Relaxed structures: P212121 ZnO2H2(010) on P-3m1 HfS2(0001)

2 cells of ZnO2H2(010) on 7 of HfS2(0001), with [10-1] along [5-4-10]; the film is strained by +0.8% and −1.5% in the plane and +0.9% along its normal. The learned potential PET-MAD placed the film on the substrate, for up to three pairs of terminations. DFT then relaxed up to 6 Å on each side of the interface, with the rest of the substrate held and the rest of the film rigid, and the same atoms of each slab alone.

The strained slab of P212121 ZnO2H2(010) alone (64 H, 64 O and 32 Zn atoms), relaxed in r2SCAN+rVV10:
160
Lattice="-1.8149 9.4306 0 -7.2596 -6.287 0 0 0 33.6" pbc="T T F"
O -5.045 -2.146 7.122
O -1.415 0.998 7.122
H -6.074 -2.092 7.167
H -2.444 1.054 7.167
O -7.567 -2.202 7.443
O -3.937 0.941 7.444
H -7.842 1.342 7.452
H -4.213 4.486 7.451
Zn -4.64 -3.829 7.711
Zn -1.01 -0.685 7.711
O -8.299 1.878 8.11
O -4.669 5.022 8.109
H -7.697 -1.573 8.172
Zn -4.209 -0.766 8.179
H -4.067 1.571 8.172
Zn -0.58 2.378 8.179
H -7.817 3.634 8.294
H -4.188 6.776 8.294
O -6.022 -4.843 8.505
O -2.392 -1.701 8.505
O -7.658 -0.743 9.825
O -4.028 2.401 9.825
H -6.673 -0.798 9.886
Zn -8.112 1.109 9.935
H -3.043 2.346 9.885
Zn -4.482 4.252 9.934
O -4.979 -0.612 10.006
O -1.35 2.529 10.006
H -6.965 4.633 10.063
H -3.334 7.776 10.063
H -4.846 -1.313 10.679
H -1.217 1.828 10.678
O -6.253 4.505 10.728
O -2.623 7.648 10.728
Zn -4.938 1.098 10.94
Zn -1.308 4.24 10.94
H -6.634 2.836 10.984
H -3.003 5.978 10.981
O -6.753 1.865 11.092
O -3.122 5.007 11.091
O -5.018 -2.137 12.288
O -1.388 1.006 12.288
H -6.001 -2.122 12.409
H -2.371 1.022 12.409
Zn -6.395 5.41 12.436
Zn -2.766 8.553 12.436
O -7.684 -2.287 12.645
O -4.055 0.856 12.645
H -7.631 1.878 12.589
H -4.002 5.022 12.589
O -8.277 2.097 13.307
O -4.647 5.241 13.307
H -7.813 -1.621 13.365
H -4.183 1.523 13.365
Zn -4.124 -0.902 13.514
Zn -0.495 2.241 13.514
H -7.843 3.732 13.542
H -4.213 6.875 13.542
O -5.937 -4.725 13.668
O -2.307 -1.582 13.668
O -7.684 -0.747 14.826
O -4.054 2.397 14.826
H -6.705 -0.763 14.955
Zn -8.134 1.136 14.985
H -3.076 2.381 14.955
Zn -4.505 4.279 14.985
H -6.894 4.669 15.138
H -3.264 7.813 15.138
O -5.026 -0.595 15.2
O -1.396 2.549 15.2
H -4.894 -1.26 15.921
H -1.264 1.884 15.921
O -6.253 4.45 15.86
O -2.623 7.594 15.86
Zn -4.955 1.168 16.06
H -6.69 2.811 16.09
Zn -1.326 4.311 16.06
H -3.06 5.955 16.09
O -6.776 1.837 16.216
O -3.146 4.98 16.216
O -5.022 -2.136 17.385
O -1.392 1.007 17.385
H -6.001 -2.122 17.511
H -2.371 1.022 17.511
Zn -6.395 5.41 17.538
Zn -2.766 8.553 17.538
O -7.684 -2.287 17.748
O -4.055 0.856 17.748
H -7.631 1.878 17.691
H -4.002 5.022 17.691
O -8.277 2.097 18.409
O -4.647 5.241 18.409
H -7.813 -1.621 18.467
H -4.183 1.523 18.467
Zn -4.124 -0.902 18.616
Zn -0.495 2.241 18.616
H -7.843 3.732 18.644
H -4.213 6.875 18.644
O -5.937 -4.725 18.77
O -2.307 -1.582 18.77
O -7.684 -0.747 19.928
O -4.054 2.397 19.928
H -6.705 -0.763 20.057
Zn -8.134 1.136 20.088
H -3.076 2.381 20.057
Zn -4.505 4.279 20.088
H -6.894 4.669 20.241
H -3.264 7.813 20.241
O -5.026 -0.595 20.303
O -1.396 2.549 20.303
H -4.894 -1.26 21.023
H -1.264 1.884 21.023
O -6.253 4.45 20.962
O -2.623 7.594 20.962
Zn -4.955 1.168 21.163
H -6.69 2.811 21.193
Zn -1.326 4.311 21.163
H -3.06 5.955 21.193
O -6.776 1.837 21.318
O -3.146 4.98 21.318
O -5.034 -2.139 22.512
O -1.404 1.004 22.512
H -6.013 -2.117 22.618
H -2.383 1.027 22.618
Zn -6.359 5.386 22.658
Zn -2.73 8.529 22.658
O -7.712 -2.255 22.873
O -4.082 0.889 22.873
H -7.62 1.79 22.939
H -3.99 4.934 22.939
H -7.745 -1.533 23.539
H -4.115 1.61 23.539
O -8.297 2.043 23.599
O -4.667 5.187 23.599
Zn -4.096 -0.897 23.673
Zn -0.467 2.246 23.673
H -7.861 3.686 23.715
H -4.231 6.83 23.715
O -5.962 -4.761 23.776
O -2.332 -1.618 23.776
O -7.576 -0.668 25.093
O -3.946 2.476 25.093
H -6.638 -0.816 25.314
H -3.008 2.328 25.314
Zn -8.252 1.262 25.437
Zn -4.622 4.406 25.437
H -6.948 4.6 25.426
H -3.318 7.744 25.426
O -4.824 -0.599 25.497
O -1.194 2.545 25.497
Zn -5.145 1.254 25.899
Zn -1.515 4.397 25.899
H -4.344 -1.126 26.145
H -0.714 2.017 26.145
O -6.354 4.369 26.159
O -2.724 7.513 26.159
H -6.675 2.923 26.429
H -3.045 6.066 26.429
O -6.758 1.891 26.476
O -3.128 5.035 26.476
